Relaxed structures from a DFT study of P on Ga's site at the As core of the 90° Shockley partial in GaAs (F-43m)

They can include metastable forms and reference structures, such as a clean host or a free molecule. Learned potentials proposed many of the starting structures, and made any amorphous part.

The defect in the dipole's cell (As288Ga287P, charge -2), relaxed in r2SCAN:
576
Lattice="19.6274 -19.6999 0.0151 21.968 19.6999 -0.0305 0 0 16.0337" pbc="T T T"
As 20.423 -16.823 0.013
Ga 22.713 -15.992 0.014
As 15.673 -13.538 0.011
As 22.621 -13.534 0.011
Ga 17.994 -12.713 0.014
Ga 24.903 -12.669 0.004
As 10.98 -10.254 0.022
As 17.973 -10.251 0.012
As 24.882 -10.225 0.004
Ga 20.294 -9.431 0.011
As 20.339 -6.973 0.013
As 27.211 -6.973 0.005
Ga 29.513 -6.172 0.018
Ga 8.597 -6.116 0.019
Ga 15.708 -6.143 0.007
Ga 22.66 -6.142 0.01
As 8.502 -3.659 0.02
As 15.836 -3.687 0.005
As 22.793 -3.686 0.012
As 29.562 -3.718 0.019
Ga 3.807 -2.862 0.012
Ga 18.2 -2.874 0.016
Ga 25.124 -2.854 0.009
As 18.53 -0.431 0.02
As 25.421 -0.403 0.005
Ga 1.101 0.417 0.021
Ga 20.854 0.415 0.024
Ga 27.765 0.469 0.035
As 35.427 2.814 -0.008
As 21.139 2.866 0.014
As 28.154 2.895 0.018
As 14.353 2.996 -0.003
Ga 16.638 3.739 0.009
Ga 23.474 3.701 0.025
Ga 37.734 3.698 -0.014
As 30.591 6.117 0.021
As 16.712 6.172 0.006
As 23.583 6.16 0.011
Ga 19.004 6.986 0.001
Ga 25.913 6.978 0.02
Ga 32.934 6.952 0
As 12.129 9.423 -0.013
As 19.026 9.433 -0.006
As 25.947 9.441 0.003
Ga 21.322 10.266 -0.009
Ga 28.274 10.261 0.011
As 21.281 12.72 -0.022
As 28.248 12.727 -0.007
Ga 23.582 13.548 -0.018
Ga 31.862 -2.97 0.078
As 3.445 -0.411 0.079
Ga 7.905 0.402 0.061
Ga 30.573 3.632 0.076
Ga 13.877 0.615 0.28
As 32.411 -0.598 0.544
Ga 11.634 0.612 1.309
As 34.694 -0.608 1.741
Ga 12.18 -6.054 1.948
As 12.241 -3.571 1.857
As 10.962 2.935 1.899
Ga 8.699 7.023 1.948
As 16.964 -16.824 2.013
Ga 19.267 -15.989 2.018
As 19.164 -13.534 2.016
As 26.042 -13.497 1.992
Ga 14.459 -12.756 2.018
Ga 21.47 -12.711 2.014
As 14.466 -10.269 2.012
As 21.445 -10.255 2.013
As 28.303 -10.245 1.993
Ga 30.606 -9.478 2.002
Ga 9.818 -9.395 2.033
Ga 16.801 -9.437 2.018
Ga 23.747 -9.419 2.014
As 30.599 -7.05 2.014
As 16.848 -6.968 2.025
As 23.786 -6.968 2.015
As 9.83 -6.9 2.019
Ga 32.906 -6.333 2.018
Ga 19.189 -6.153 2.021
Ga 26.092 -6.143 2.014
As 5.022 -3.667 2.024
As 19.325 -3.695 2.03
As 26.199 -3.692 2.024
Ga 35.088 -3.024 1.959
Ga 21.67 -2.858 2.025
Ga 28.508 -2.877 2.047
Ga 14.686 -2.815 1.988
As 21.963 -0.409 2.037
Ga 17.491 0.398 2.045
Ga 24.323 0.421 2.04
Ga 39.259 0.42 1.974
As 4.232 2.877 2.002
As 17.715 2.853 2.01
As 24.631 2.874 2.024
Ga 34.119 3.545 2
Ga 20.018 3.691 2.019
Ga 6.485 3.761 1.964
Ga 13.206 3.821 1.972
As 20.13 6.148 2.005
As 34.094 6.059 1.994
As 13.266 6.24 2
As 27.081 6.152 2.027
Ga 29.436 6.941 2.046
Ga 15.571 6.986 2
Ga 22.438 6.985 2.012
As 15.577 9.423 1.995
As 22.474 9.445 1.998
As 29.462 9.432 2.015
Ga 17.867 10.246 1.989
Ga 24.788 10.276 2.003
As 17.825 12.693 1.975
As 24.761 12.737 1.99
Ga 20.109 13.53 1.976
Ga 27.08 13.571 1.999
As 19.985 15.98 1.954
Ga 22.266 16.819 1.966
As 21.952 19.275 1.98
As 32.87 -3.936 2.064
Ga 7.343 -2.789 2.065
As 15.2 -0.404 2.068
As 28.753 -0.427 2.055
Ga 4.643 0.427 2.067
As 31.678 2.768 2.095
Ga 27.006 3.682 2.055
As 7.027 -0.335 2.206
Ga 31.043 0.363 2.306
As 11.744 -0.362 3.637
Ga 11.189 -2.752 3.916
As 38.087 -0.43 3.927
Ga 35.663 0.357 3.897
Ga 9.851 3.808 3.927
As 9.843 6.24 3.943
As 20.431 -16.822 4.019
Ga 22.722 -15.989 4.023
As 15.662 -13.561 4.017
As 22.619 -13.536 4.018
Ga 17.984 -12.727 4.018
Ga 24.91 -12.703 4.012
As 10.981 -10.274 4.029
As 17.97 -10.265 4.018
As 24.878 -10.254 4.014
Ga 13.301 -9.397 4.008
Ga 20.291 -9.44 4.018
Ga 27.174 -9.435 4.003
As 20.34 -6.982 4.02
As 27.191 -6.997 4.016
As 13.326 -6.905 3.987
Ga 29.488 -6.206 4.019
Ga 15.684 -6.116 4.027
Ga 22.657 -6.143 4.021
Ga 8.673 -6.003 4.028
As 36.222 -3.759 3.993
As 22.792 -3.691 4.027
As 15.784 -3.649 4.038
As 8.697 -3.494 4.032
Ga 3.776 -2.874 4.013
Ga 18.171 -2.859 4.031
Ga 25.114 -2.85 4.045
As 3.437 -0.419 4.018
Ga 1.116 0.421 3.996
As 35.378 2.817 3.994
As 14.277 2.865 3.959
As 21.148 2.866 4.021
As 7.568 3.003 3.992
Ga 16.577 3.669 4
Ga 23.485 3.701 4.027
Ga 37.71 3.672 3.98
As 16.684 6.122 3.993
As 23.594 6.166 4.014
Ga 32.934 6.923 4.012
Ga 12.133 7.026 4
Ga 18.981 6.957 4.002
Ga 25.924 6.997 4.022
As 19.012 9.411 3.987
As 12.128 9.452 4
As 25.967 9.467 4.007
Ga 14.44 10.202 4.009
Ga 21.308 10.252 3.996
Ga 28.303 10.299 4.013
As 14.419 12.627 4.017
As 21.271 12.708 3.98
As 28.306 12.786 3.998
Ga 16.681 13.497 3.984
Ga 23.569 13.537 3.987
As 23.446 15.991 3.974
Ga 18.84 16.825 3.959
As 29.517 -3.78 4.055
Ga 31.787 -2.979 4.075
As 32.275 -0.64 4.075
As 18.501 -0.414 4.094
As 25.428 -0.409 4.051
Ga 14.042 0.391 4.052
Ga 20.844 0.414 4.054
As 28.145 2.827 4.07
Ga 30.556 3.58 4.126
As 30.594 6.08 4.068
Ga 27.803 0.36 4.178
Ga 8.065 0.613 4.291
Ga 10.302 0.602 5.331
Ga 39.248 0.407 5.938
As 10.933 2.925 5.908
As 16.943 -16.834 6.017
Ga 19.253 -16.001 6.021
As 19.156 -13.542 6.024
As 26.042 -13.496 6.028
Ga 14.481 -12.732 6.021
Ga 21.464 -12.717 6.023
As 14.476 -10.255 6.009
As 21.439 -10.26 6.023
As 28.312 -10.247 6.002
Ga 30.612 -9.46 6.018
Ga 9.816 -9.402 6.031
Ga 16.809 -9.436 6.02
Ga 23.742 -9.421 6.015
As 16.857 -6.973 6.016
As 23.783 -6.97 6.025
As 30.609 -7.031 6.022
As 9.827 -6.907 6.029
Ga 32.906 -6.266 6.035
Ga 19.194 -6.158 6.023
Ga 12.174 -6.058 6.01
Ga 26.091 -6.143 6.023
As 4.995 -3.697 6.009
As 19.33 -3.704 6.024
As 26.209 -3.7 6.047
As 12.227 -3.57 6.008
Ga 21.672 -2.866 6.033
Ga 35.087 -2.917 5.996
Ga 7.302 -2.81 6.013
Ga 28.494 -2.795 6.049
As 34.795 -0.476 5.995
As 21.971 -0.419 6.038
Ga 24.296 0.423 6.035
As 4.228 2.881 6.014
As 17.688 2.855 6.014
As 24.618 2.876 6.035
Ga 34.177 3.612 6.04
Ga 13.225 3.711 5.971
Ga 20.006 3.682 6.015
Ga 26.984 3.698 6.047
Ga 6.491 3.763 6.021
As 20.12 6.143 6.009
As 34.131 6.101 6.016
As 13.253 6.159 5.986
As 27.071 6.164 6.031
Ga 15.56 6.932 5.996
Ga 8.706 7.014 5.964
Ga 22.432 6.976 6.012
As 15.589 9.364 5.988
As 22.467 9.436 6.001
As 29.457 9.439 6.023
Ga 17.873 10.217 5.991
Ga 24.781 10.264 6.007
As 17.845 12.662 5.97
As 24.748 12.723 5.993
Ga 20.118 13.529 5.982
Ga 27.065 13.549 5.993
As 20.001 15.984 5.968
Ga 22.28 16.827 5.981
As 21.98 19.287 5.975
As 32.874 -3.846 6.092
Ga 14.64 -2.787 6.062
As 6.746 -0.399 6.095
As 29.079 -0.446 6.09
Ga 4.466 0.417 6.054
Ga 17.305 0.411 6.084
As 31.844 2.736 6.134
Ga 29.424 6.952 6.052
As 14.914 -0.336 6.205
Ga 32.338 0.277 6.304
As 10.193 -0.388 7.639
Ga 10.812 -2.776 7.914
Ga 27.744 0.367 7.92
Ga 35.944 0.36 7.92
Ga 9.865 3.773 7.928
As 20.425 -16.824 8.026
Ga 22.714 -15.993 8.028
As 15.67 -13.542 8.029
As 22.621 -13.535 8.026
Ga 17.991 -12.716 8.03
Ga 24.902 -12.671 8.019
As 10.974 -10.269 8.038
As 17.97 -10.254 8.029
As 24.881 -10.228 8.02
Ga 13.306 -9.429 8.015
Ga 20.291 -9.434 8.028
Ga 27.184 -9.424 8.005
As 13.353 -6.952 7.993
As 20.334 -6.977 8.033
As 27.211 -6.981 8.022
Ga 29.514 -6.188 8.028
Ga 8.595 -6.117 8.033
Ga 15.703 -6.147 8.022
Ga 22.653 -6.145 8.031
As 36.237 -3.815 7.968
As 8.501 -3.659 8.033
As 15.83 -3.69 8.019
As 22.786 -3.692 8.047
As 29.572 -3.746 8.041
Ga 3.809 -2.863 8.027
Ga 18.193 -2.876 8.027
Ga 25.113 -2.852 8.044
As 18.517 -0.431 8.026
As 25.382 -0.408 8.043
As 38.246 -0.446 7.99
Ga 1.112 0.417 8.041
Ga 20.837 0.417 8.018
As 28.127 2.826 8.041
As 35.427 2.799 8.031
As 7.622 2.882 8.001
As 21.134 2.867 8.025
As 14.352 2.995 8.01
Ga 16.637 3.738 8.019
Ga 23.469 3.702 8.03
Ga 37.73 3.696 8.005
As 30.589 6.06 8.049
As 9.835 6.207 7.962
As 16.711 6.171 8.011
As 23.578 6.162 8.022
Ga 32.919 6.931 8.013
Ga 12.134 6.98 7.987
Ga 19.003 6.985 8.012
Ga 25.909 6.981 8.031
As 12.133 9.409 7.99
As 19.024 9.431 8.003
As 25.943 9.444 8.017
Ga 14.45 10.145 7.988
Ga 21.32 10.264 8.004
Ga 28.273 10.259 8.024
As 14.45 12.564 7.97
As 21.282 12.718 7.991
As 28.246 12.726 8.006
Ga 16.707 13.451 7.975
Ga 23.582 13.547 7.998
As 23.473 16.001 7.985
Ga 18.851 16.791 7.984
As 3.453 -0.412 8.097
Ga 7.903 0.399 8.075
Ga 30.545 3.546 8.099
Ga 31.888 -3.061 8.196
Ga 13.876 0.614 8.293
As 32.346 -0.667 8.72
Ga 11.634 0.608 9.325
As 34.663 -0.655 9.747
As 12.238 -3.57 9.872
As 10.961 2.931 9.915
As 16.978 -16.82 10.026
Ga 19.279 -15.985 10.033
As 19.169 -13.531 10.031
As 26.039 -13.503 10.008
Ga 14.457 -12.757 10.033
Ga 21.475 -12.709 10.03
As 14.463 -10.27 10.028
As 21.448 -10.253 10.03
As 28.301 -10.261 10.004
Ga 30.609 -9.527 10.013
Ga 9.814 -9.394 10.043
Ga 16.798 -9.439 10.035
Ga 23.751 -9.418 10.03
As 30.616 -7.107 10.003
As 16.841 -6.97 10.041
As 23.791 -6.967 10.034
As 9.828 -6.899 10.032
Ga 32.945 -6.491 10.017
Ga 19.18 -6.156 10.037
Ga 12.177 -6.054 9.961
Ga 26.099 -6.147 10.026
As 5.024 -3.667 10.04
As 19.305 -3.697 10.047
Ga 35.104 -3.067 9.983
Ga 21.644 -2.86 10.038
Ga 28.543 -2.864 10.043
Ga 14.683 -2.814 10.002
As 21.905 -0.408 10.045
As 28.71 -0.42 10.027
Ga 24.238 0.436 10.018
Ga 39.295 0.427 9.996
As 4.231 2.874 10.018
As 17.711 2.857 10.025
As 24.612 2.879 10.038
Ga 34.123 3.552 10.024
Ga 20.014 3.692 10.032
Ga 26.992 3.682 10.045
Ga 6.484 3.756 9.98
Ga 13.205 3.815 9.988
As 20.126 6.148 10.02
As 34.088 6.061 10.012
As 13.267 6.234 10.014
As 27.074 6.152 10.036
Ga 29.431 6.934 10.05
Ga 8.697 7.01 9.964
Ga 15.578 6.963 10.017
Ga 22.435 6.985 10.025
As 15.59 9.393 10.012
As 22.472 9.444 10.013
As 29.46 9.428 10.027
Ga 17.875 10.228 10.01
Ga 24.786 10.276 10.018
As 17.843 12.673 9.997
As 24.761 12.737 10.006
Ga 20.124 13.519 9.998
Ga 27.08 13.572 10.013
As 20.016 15.97 9.984
Ga 22.29 16.817 9.991
As 21.978 19.274 10.009
As 32.921 -4.108 10.135
As 26.229 -3.698 10.058
Ga 7.345 -2.79 10.081
As 15.199 -0.404 10.083
Ga 4.649 0.426 10.085
Ga 17.489 0.401 10.058
As 7.032 -0.336 10.223
As 31.691 2.711 10.154
Ga 30.998 0.312 10.55
As 11.747 -0.362 11.655
Ga 35.684 0.394 11.848
Ga 11.19 -2.752 11.933
As 38.081 -0.431 11.922
Ga 9.851 3.802 11.945
As 20.439 -16.817 12.036
Ga 22.73 -15.984 12.041
As 15.671 -13.548 12.032
As 22.625 -13.53 12.034
Ga 17.993 -12.721 12.033
Ga 24.918 -12.697 12.028
As 10.978 -10.263 12.042
As 17.973 -10.26 12.033
As 24.892 -10.244 12.029
Ga 13.302 -9.392 12.023
Ga 20.293 -9.439 12.033
Ga 27.193 -9.429 12.016
As 20.337 -6.982 12.035
As 27.226 -6.978 12.023
As 13.324 -6.901 12.003
Ga 29.556 -6.258 12.013
Ga 15.681 -6.113 12.043
Ga 22.652 -6.146 12.033
Ga 8.674 -6.002 12.044
As 29.671 -3.793 12.039
As 36.25 -3.78 12.005
As 22.772 -3.694 12.037
As 8.698 -3.493 12.049
P 31.878 -2.951 12.012
Ga 3.786 -2.875 12.034
Ga 18.16 -2.857 12.049
Ga 25.088 -2.86 12.036
As 3.449 -0.419 12.04
As 25.298 -0.408 12.035
Ga 1.134 0.426 12.019
Ga 27.599 0.413 12.014
As 35.409 2.846 12
As 14.278 2.865 11.978
As 21.14 2.87 12.039
As 7.566 3 12.01
Ga 16.578 3.667 12.023
Ga 23.474 3.708 12.039
Ga 37.741 3.69 11.99
As 16.684 6.119 12.022
As 9.841 6.233 11.96
As 23.589 6.171 12.03
Ga 32.931 6.94 12.022
Ga 12.135 7.009 12.019
Ga 18.982 6.951 12.024
Ga 25.92 6.999 12.033
As 12.132 9.433 12.02
As 19.015 9.403 12.012
As 25.966 9.468 12.021
Ga 14.456 10.145 12.036
Ga 21.312 10.246 12.017
Ga 28.3 10.303 12.022
As 14.452 12.561 12.035
As 21.277 12.702 12.004
As 28.306 12.789 12.012
Ga 16.7 13.471 12.004
Ga 23.575 13.534 12.008
As 23.459 15.988 11.999
Ga 18.859 16.819 11.973
As 15.776 -3.648 12.056
As 18.49 -0.412 12.115
Ga 14.046 0.391 12.072
Ga 20.827 0.42 12.077
As 28.129 2.843 12.071
Ga 30.566 3.601 12.135
As 30.588 6.095 12.081
Ga 8.067 0.611 12.31
As 30.963 -0.717 12.914
Ga 10.304 0.6 13.35
As 34.764 -0.463 13.889
Ga 39.239 0.416 13.944
As 10.934 2.924 13.927
As 16.952 -16.826 14.031
Ga 19.262 -15.997 14.038
As 19.159 -13.539 14.041
As 26.041 -13.496 14.046
Ga 14.504 -12.703 14.037
Ga 21.468 -12.716 14.04
As 21.441 -10.259 14.038
As 28.31 -10.251 14.021
As 14.486 -10.234 14.025
Ga 30.612 -9.485 14.039
Ga 9.816 -9.394 14.047
Ga 16.817 -9.424 14.036
Ga 23.744 -9.426 14.03
As 16.86 -6.965 14.033
As 23.781 -6.977 14.034
As 9.828 -6.901 14.046
Ga 32.894 -6.318 14.005
Ga 19.195 -6.153 14.038
Ga 26.091 -6.171 14.029
Ga 12.175 -6.055 14.028
As 32.829 -3.862 13.983
As 5 -3.698 14.031
As 19.324 -3.7 14.039
As 26.196 -3.729 14.022
As 12.227 -3.567 14.027
Ga 21.663 -2.863 14.045
Ga 28.49 -2.892 14.031
Ga 35.063 -2.916 13.951
Ga 7.306 -2.81 14.033
As 28.732 -0.463 13.979
As 4.229 2.882 14.034
As 17.689 2.855 14.039
Ga 13.226 3.71 13.993
Ga 20.007 3.681 14.04
Ga 34.225 3.69 14.044
Ga 6.492 3.763 14.039
As 20.121 6.142 14.032
As 13.253 6.159 14.011
As 27.069 6.17 14.043
As 34.152 6.156 14.023
Ga 15.561 6.93 14.029
Ga 8.705 7.01 13.981
Ga 22.434 6.975 14.034
As 15.591 9.363 14.035
As 22.47 9.434 14.024
As 29.454 9.455 14.035
Ga 17.875 10.213 14.015
Ga 24.784 10.262 14.026
As 17.847 12.659 14
As 24.752 12.72 14.014
Ga 20.121 13.529 14.002
Ga 27.068 13.548 14.012
As 20.007 15.986 13.986
Ga 22.286 16.83 13.998
As 21.973 19.289 13.981
As 30.602 -7.054 14.051
Ga 14.64 -2.786 14.084
As 6.749 -0.4 14.116
As 21.96 -0.415 14.062
Ga 4.471 0.418 14.076
Ga 17.309 0.411 14.112
Ga 24.275 0.441 14.064
As 31.899 2.847 14.148
As 24.609 2.887 14.05
Ga 26.97 3.706 14.051
Ga 29.416 6.976 14.058
As 14.916 -0.335 14.227
Ga 32.509 0.448 14.356
As 10.194 -0.387 15.658
Ga 10.814 -2.776 15.934
Ga 35.891 0.364 15.886
Ga 9.866 3.778 15.946
Ga 13.313 -9.419 16.035
Ga 27.186 -9.419 16.026
As 13.357 -6.945 16.011
As 36.194 -3.786 15.959
As 38.208 -0.435 15.976
As 7.624 2.885 16.02
As 9.836 6.213 15.981
Ga 12.134 6.99 16.01
Ga 14.434 10.196 16.012
As 14.413 12.633 16.008
Ga 16.688 13.474 15.984
As 23.471 16.003 16.005
Ga 18.824 16.803 15.976
